Relaxed structures: P42/mnm TaO2(100) on Pna21 MgGeN2(010)

2 cells of TaO2(100) on 1 of MgGeN2(010), with [010] along [001]; the film is strained by +4.3% and −3.8% in the plane and −1.0% along its normal. The learned potential PET-MAD placed the film on the substrate, for up to three pairs of terminations. DFT then relaxed up to 6 Å on each side of the interface, with the rest of the substrate held and the rest of the film rigid, and the same atoms of each slab alone.

The interface (12 Ge, 12 Mg, 24 N, 20 O and 10 Ta atoms), relaxed in r2SCAN+rVV10:
78
Lattice="5.1618 0 0 0 5.4905 0 0 0 44.8" pbc="T T F"
N 3.082 2.248 6.736
Mg 5.083 2.253 6.895
N 0.708 0.36 7.011
Ge 2.46 0.684 7.172
N 3.285 5.142 8.416
Mg 2.57 3.246 8.464
Ge 5.141 5.087 8.521
N 0.475 3.3 8.63
N 0.487 0.559 10.047
Mg 2.586 0.473 10.217
Ge 5.115 2.349 10.159
N 3.26 2.425 10.279
N 0.681 3.075 11.696
Ge 2.541 3.15 11.819
Mg 0 5.024 11.801
N 3.069 4.941 11.934
N 3.069 2.195 13.34
Ge 2.541 0.405 13.456
Mg 0 2.278 13.473
N 0.681 0.33 13.578
N 3.262 5.161 14.992
Mg 2.58 3.212 15.098
Ge 5.122 5.086 15.115
N 0.488 3.295 15.231
N 0.488 0.55 16.637
Mg 2.58 0.467 16.77
Ge 5.122 2.34 16.752
N 3.262 2.415 16.875
N 0.681 3.075 18.289
Ge 2.541 3.15 18.412
Mg 0 5.024 18.394
N 3.069 4.941 18.527
N 3.069 2.195 19.933
Ge 2.541 0.405 20.049
Mg 0 2.278 20.066
N 0.685 0.321 20.158
N 3.268 5.167 21.58
Mg 2.58 3.225 21.706
Ge 5.124 5.071 21.688
N 0.489 3.287 21.859
N 0.497 0.55 23.161
Mg 2.623 0.524 23.338
Ge 5.126 2.316 23.383
N 3.272 2.476 23.499
N 0.707 2.944 24.965
Mg 0.511 5.103 24.968
Ge 2.583 3.1 25.126
N 2.57 5.061 25.183
O 4.599 1.033 25.923
O 5.106 4.458 26.714
Ta 3.365 5.278 26.916
Ta 4.786 2.59 26.967
O 3.67 1.323 28.172
O 1.687 5.352 28.164
O 3.575 3.749 28.274
O 1.011 2.538 28.367
Ta 2.108 1.258 29.553
Ta 2.101 3.91 29.551
O 3.19 5.328 30.633
O 3.167 2.571 30.713
O 0.601 1.193 30.827
O 0.573 3.939 30.831
Ta 4.67 2.571 31.964
Ta 4.67 5.316 31.964
O 3.582 1.198 33.094
O 3.582 3.943 33.094
O 0.951 2.565 33.379
O 0.951 5.31 33.379
Ta 2.108 1.193 34.39
Ta 2.108 3.939 34.39
O 3.192 2.566 35.56
O 3.192 5.311 35.56
O 0.769 1.201 35.948
O 0.769 3.946 35.948
Ta 4.67 2.574 36.761
Ta 4.67 5.319 36.761
O 4.392 1.201 38.103
O 4.392 3.946 38.103

The strained slab of P42/mnm TaO2(100) alone (20 O and 10 Ta atoms), relaxed in r2SCAN+rVV10:
30
Lattice="5.1618 0 0 0 5.4905 0 0 0 25.6" pbc="T T F"
O 4.62 3.912 6.612
O 0.165 1.18 6.908
Ta 4.718 2.621 8.032
Ta 4.667 5.239 7.992
O 3.487 1.2 8.814
O 3.42 3.904 8.924
O 0.993 5.292 9.219
O 1.03 2.581 9.255
Ta 2.086 1.15 10.386
Ta 2.087 3.982 10.423
O 3.234 2.556 11.425
O 3.269 5.33 11.439
O 0.673 1.205 11.728
O 0.624 3.923 11.72
Ta 4.678 2.565 12.826
Ta 4.678 5.31 12.826
O 3.59 1.192 13.956
O 3.59 3.937 13.956
O 0.96 2.558 14.24
O 0.96 5.304 14.24
Ta 2.117 1.187 15.252
Ta 2.117 3.932 15.252
O 3.2 2.559 16.422
O 3.2 5.305 16.422
O 0.778 1.194 16.81
O 0.778 3.94 16.81
Ta 4.678 2.568 17.622
Ta 4.678 5.313 17.622
O 4.401 1.195 18.965
O 4.401 3.94 18.965

The interface (12 Ge, 12 Mg, 24 N, 20 O and 10 Ta atoms), relaxed in r2SCAN+rVV10:
78
Lattice="5.1618 0 0 0 5.4905 0 0 0 44.8" pbc="T T F"
N 0.663 3.072 6.685
Mg 5.101 4.936 6.835
N 3.093 4.948 6.969
Ge 2.328 3.316 7.103
N 3.085 2.194 8.34
Mg 5.147 2.266 8.434
Ge 2.533 0.418 8.454
N 0.681 0.328 8.573
N 3.261 5.176 9.994
Mg 2.581 3.223 10.135
Ge 5.119 5.089 10.119
N 0.478 3.295 10.23
N 0.488 0.55 11.639
Mg 2.58 0.467 11.772
Ge 5.122 2.34 11.754
N 3.262 2.415 11.877
N 0.681 3.075 13.291
Ge 2.541 3.15 13.414
Mg 0 5.024 13.396
N 3.069 4.941 13.529
N 3.069 2.195 14.935
Ge 2.541 0.405 15.051
Mg 0 2.278 15.068
N 0.681 0.33 15.174
N 3.262 5.161 16.588
Mg 2.58 3.212 16.693
Ge 5.122 5.086 16.71
N 0.488 3.295 16.826
N 0.488 0.55 18.232
Ge 5.122 2.34 18.347
Mg 2.58 0.467 18.365
N 3.262 2.415 18.47
N 0.681 3.075 19.884
Ge 2.541 3.15 20.007
Mg 0 5.024 19.989
N 3.065 4.94 20.102
Ge 2.534 0.401 21.616
N 3.058 2.202 21.554
Mg 0.001 2.271 21.635
N 0.676 0.326 21.765
N 3.255 5.145 23.131
Ge 5.099 5.072 23.295
Mg 2.613 3.216 23.435
N 0.516 3.297 23.386
N 0.48 0.504 24.795
Mg 2.461 0.553 24.802
Ge 5.104 2.245 24.758
N 3.359 2.319 25.335
O 3.337 4.971 26.037
O 0.493 2.635 26.437
Ta 4.334 0.838 27.161
Ta 4.031 3.582 27.177
O 3.149 2.121 28.271
O 0.692 0.767 28.384
O 3.254 5.005 28.455
O 0.428 3.616 28.62
Ta 1.593 2.242 29.612
Ta 1.641 4.888 29.612
O 2.677 0.855 30.761
O 2.695 3.511 30.772
O 0.118 2.165 30.942
O 0.161 4.97 31.001
Ta 4.183 0.827 32.046
Ta 4.183 3.572 32.046
O 3.095 2.199 33.176
O 3.095 4.944 33.176
O 0.464 0.82 33.46
O 0.464 3.566 33.46
Ta 1.621 2.195 34.472
Ta 1.621 4.94 34.472
O 2.705 0.821 35.642
O 2.705 3.567 35.642
O 0.282 2.202 36.029
O 0.282 4.947 36.029
Ta 4.183 0.83 36.842
Ta 4.183 3.575 36.842
O 3.905 2.202 38.184
O 3.905 4.947 38.184
